Relaxed structures: Ra2LaOsO6

Biaxial strain was applied to Ra2LaOsO6 in the (001) plane. Positive strain is tensile. The atoms and the rest of the lattice relaxed, so that the only stress is the imposed one.

Ra2LaOsO6 (Fm-3m), spin-polarized, relaxed in PBEsol (VASP):
{"group": "Fm-3m", "cell": {"a": 8.617}, "sites": [["La", "4a", 0, 0, 0], ["O", "24e", 0, 0, 0.2714], ["Os", "4b", 0, 0, 0.5], ["Ra", "8c", 0.25, 0.25, 0.25]]}

Ra2LaOsO6 (Fm-3m), spin-polarized, relaxed in MS1 (VASP):
{"group": "Fm-3m", "cell": {"a": 8.682}, "sites": [["La", "4a", 0, 0, 0], ["O", "24e", 0, 0, 0.2717], ["Os", "4b", 0, 0, 0.5], ["Ra", "8c", 0.25, 0.25, 0.25]]}

Ra2LaOsO6 (Fm-3m), +1% biaxial strain in the (001) plane, spin-polarized, relaxed in r2SCAN (VASP):
{"group": "I4/mmm", "cell": {"a": 6.2, "c": 8.633}, "sites": [["La", "2a", 0, 0, 0], ["O", "4e", 0, 0, 0.2711], ["O", "8h", 0.2273, 0.2273, 0.5], ["Os", "2b", 0, 0, 0.5], ["Ra", "4d", 0, 0.5, 0.25]]}

Ra2LaOsO6 (Fm-3m), +1% biaxial strain in the (001) plane, spin-polarized, relaxed in PBEsol (VASP):
{"group": "I4/mmm", "cell": {"a": 6.154, "c": 8.571}, "sites": [["La", "2a", 0, 0, 0], ["O", "4e", 0, 0, 0.2708], ["O", "8h", 0.2278, 0.2278, 0.5], ["Os", "2b", 0, 0, 0.5], ["Ra", "4d", 0, 0.5, 0.25]]}

Ra2LaOsO6 (Fm-3m), +2% biaxial strain in the (001) plane, spin-polarized, relaxed in r2SCAN (VASP):
{"group": "I4/mmm", "cell": {"a": 6.262, "c": 8.588}, "sites": [["La", "2a", 0, 0, 0], ["O", "4e", 0, 0, 0.2705], ["O", "8h", 0.2264, 0.2264, 0.5], ["Os", "2b", 0, 0, 0.5], ["Ra", "4d", 0, 0.5, 0.25]]}

Ra2LaOsO6 (Fm-3m), +2% biaxial strain in the (001) plane, spin-polarized, relaxed in PBEsol (VASP):
{"group": "I4/mmm", "cell": {"a": 6.215, "c": 8.528}, "sites": [["La", "2a", 0, 0, 0], ["O", "4e", 0, 0, 0.2702], ["O", "8h", 0.2269, 0.2269, 0.5], ["Os", "2b", 0, 0, 0.5], ["Ra", "4d", 0, 0.5, 0.25]]}

Ra2LaOsO6 (Fm-3m), +3% biaxial strain in the (001) plane, spin-polarized, relaxed in r2SCAN (VASP):
{"group": "I4/mmm", "cell": {"a": 6.323, "c": 8.546}, "sites": [["La", "2a", 0, 0, 0], ["O", "4e", 0, 0, 0.2698], ["O", "8h", 0.2254, 0.2254, 0.5], ["Os", "2b", 0, 0, 0.5], ["Ra", "4d", 0, 0.5, 0.25]]}

Ra2LaOsO6 (Fm-3m), +3% biaxial strain in the (001) plane, spin-polarized, relaxed in PBEsol (VASP):
{"group": "I4/mmm", "cell": {"a": 6.276, "c": 8.489}, "sites": [["La", "2a", 0, 0, 0], ["O", "4e", 0, 0, 0.2695], ["O", "8h", 0.226, 0.226, 0.5], ["Os", "2b", 0, 0, 0.5], ["Ra", "4d", 0, 0.5, 0.25]]}

Ra2LaOsO6 (Fm-3m), +3% biaxial strain in the (001) plane, spin-polarized, relaxed in MS1 (VASP):
{"group": "I4/mmm", "cell": {"a": 6.323, "c": 8.543}, "sites": [["La", "2a", 0, 0, 0], ["O", "4e", 0, 0, 0.2695], ["O", "8h", 0.2254, 0.2254, 0.5], ["Os", "2b", 0, 0, 0.5], ["Ra", "4d", 0, 0.5, 0.25]]}

Ra2LaOsO6 (Fm-3m), +3% biaxial strain in the (001) plane, other dimensions held, spin-polarized, relaxed in r2SCAN (VASP):
{"group": "I4/mmm", "cell": {"a": 6.323, "c": 8.682}, "sites": [["La", "2a", 0, 0, 0], ["O", "4e", 0, 0, 0.271], ["O", "8h", 0.2256, 0.2256, 0.5], ["Os", "2b", 0, 0, 0.5], ["Ra", "4d", 0, 0.5, 0.25]]}

Ra2LaOsO6 (Fm-3m), +3% biaxial strain in the (001) plane, other dimensions held, spin-polarized, relaxed in PBEsol (VASP):
{"group": "I4/mmm", "cell": {"a": 6.276, "c": 8.617}, "sites": [["La", "2a", 0, 0, 0], ["O", "4e", 0, 0, 0.2707], ["O", "8h", 0.2261, 0.2261, 0.5], ["Os", "2b", 0, 0, 0.5], ["Ra", "4d", 0, 0.5, 0.25]]}
